Relaxed structures: Mg3Y4Ru2

One point defect at a time was put into Mg3Y4Ru2: Ru-on-Mg antisite (10-fold site); Mg-on-Ru antisite. The perfect cell has 36 atoms. Its lattice was held, and the atoms relaxed.

A neutral Ru-on-Mg antisite (10-fold site) in Mg3Y4Ru2 (P2/m), 36-atom cell, relaxed in r2SCAN:
{"group": "C2/m", "cell": {"a": 14.752, "b": 15.927, "c": 8.966, "beta": 121.0}, "sites": [["Mg", "2b", 0, 0.5, 0], ["Mg", "4g", 0, 0.256, 0], ["Mg", "4i", 0.1095, 0, 0.5122], ["Mg", "4i", 0.1136, 0.5, 0.5187], ["Mg", "8j", 0.1139, 0.2517, 0.5152], ["Ru", "2a", 0, 0, 0], ["Ru", "4i", 0.2318, 0.5, 0.1281], ["Ru", "4i", 0.239, 0, 0.1169], ["Ru", "8j", 0.2311, 0.249, 0.1185], ["Y", "8j", 0.1061, 0.121, 0.8172], ["Y", "8j", 0.1102, 0.3738, 0.8174], ["Y", "8j", 0.1594, 0.1151, 0.2412], ["Y", "8j", 0.1821, 0.3751, 0.2763]]}

A neutral Ru-on-Mg antisite (10-fold site) in Mg3Y4Ru2 (P2/m), 36-atom cell, relaxed in PBEsol:
{"group": "C2/m", "cell": {"a": 14.665, "b": 15.609, "c": 8.95, "beta": 121.43}, "sites": [["Mg", "2b", 0, 0.5, 0], ["Mg", "4g", 0, 0.2571, 0], ["Mg", "4i", 0.1082, 0, 0.5124], ["Mg", "4i", 0.1126, 0.5, 0.5188], ["Mg", "8j", 0.1129, 0.2525, 0.5159], ["Ru", "2a", 0, 0, 0], ["Ru", "4i", 0.2311, 0.5, 0.1281], ["Ru", "4i", 0.2365, 0, 0.1187], ["Ru", "8j", 0.2287, 0.2493, 0.1193], ["Y", "8j", 0.1078, 0.1215, 0.8222], ["Y", "8j", 0.1121, 0.374, 0.8227], ["Y", "8j", 0.1587, 0.1156, 0.2437], ["Y", "8j", 0.1827, 0.3754, 0.2792]]}

A neutral Mg-on-Ru antisite in Mg3Y4Ru2 (P2/m), 36-atom cell, relaxed in r2SCAN:
36
Lattice="-4.757 0 -7.6004 7.3746 7.9635 -0.1342 7.3746 -7.9635 -0.1342" pbc="T T T"
Mg 2.682 -5.973 -7.718
Mg 2.65 -2.018 -7.625
Mg 2.65 5.999 -7.625
Ru 7.267 1.991 -7.008
Ru 7.137 -1.995 -6.899
Ru -0.238 -1.987 -6.765
Ru -0.253 1.991 -6.757
Y 5.122 -3.99 -6.362
Y 5.11 -0.013 -6.273
Y 5.11 3.994 -6.273
Y -2.252 0.009 -6.228
Y 8.62 0.066 -5.751
Y 1.246 -4.048 -5.617
Y 1.264 0.007 -5.627
Y 1.264 3.975 -5.627
Mg 6.534 -2.069 -4.089
Mg 6.534 6.05 -4.089
Mg 6.572 -5.973 -4.035
Mg 6.608 1.991 -3.961
Mg 3.415 -5.973 -3.933
Mg 3.425 -2.034 -3.842
Mg 3.448 1.991 -3.812
Mg 3.425 6.016 -3.842
Y 8.565 -0.281 -2.338
Y 8.565 4.263 -2.338
Y 8.753 -3.963 -2.219
Y 1.379 -0.019 -2.085
Y 12.397 -0.05 -1.621
Y 5.023 -3.932 -1.487
Y 4.897 -0.052 -1.521
Y 4.897 4.034 -1.521
Ru 10.201 -1.869 -1.082
Mg 10.116 1.991 -1.093
Ru 2.9 1.991 -1.009
Ru 2.827 -2.113 -0.948
Mg 7.244 1.991 -0.218

A neutral Mg-on-Ru antisite in Mg3Y4Ru2 (P2/m), 36-atom cell, relaxed in PBEsol:
36
Lattice="-4.7674 0 -7.5743 7.3318 7.8043 -0.0969 7.3318 -7.8043 -0.0969" pbc="T T T"
Mg 2.624 -5.853 -7.638
Mg 2.598 -1.965 -7.567
Mg 2.598 5.867 -7.567
Ru 7.186 1.951 -6.911
Ru 7.105 -1.974 -6.819
Ru -0.227 -1.928 -6.723
Ru -0.247 1.951 -6.713
Y 5.065 -3.909 -6.336
Y -2.266 0.006 -6.239
Y 5.063 -0.021 -6.244
Y 5.063 3.923 -6.244
Y 8.54 0.032 -5.652
Y 1.208 -3.934 -5.556
Y 1.249 0.017 -5.55
Y 1.249 3.885 -5.55
Mg 6.497 -5.853 -3.978
Mg 6.467 -2.038 -4.027
Mg 6.467 5.94 -4.027
Mg 3.379 -5.853 -3.914
Mg 6.534 1.951 -3.923
Mg 3.401 -1.99 -3.792
Mg 3.425 1.951 -3.761
Mg 3.401 5.892 -3.792
Y 8.501 -0.277 -2.306
Y 8.501 4.18 -2.306
Y 8.674 -3.888 -2.179
Y 1.342 -0.015 -2.082
Y 12.314 -0.055 -1.51
Y 4.982 -3.847 -1.413
Y 4.859 -0.045 -1.444
Y 4.859 3.947 -1.444
Mg 10.046 1.951 -1.057
Ru 10.101 -1.827 -1.037
Ru 2.831 1.951 -0.986
Ru 2.77 -2.075 -0.94
Mg 7.211 1.951 -0.172
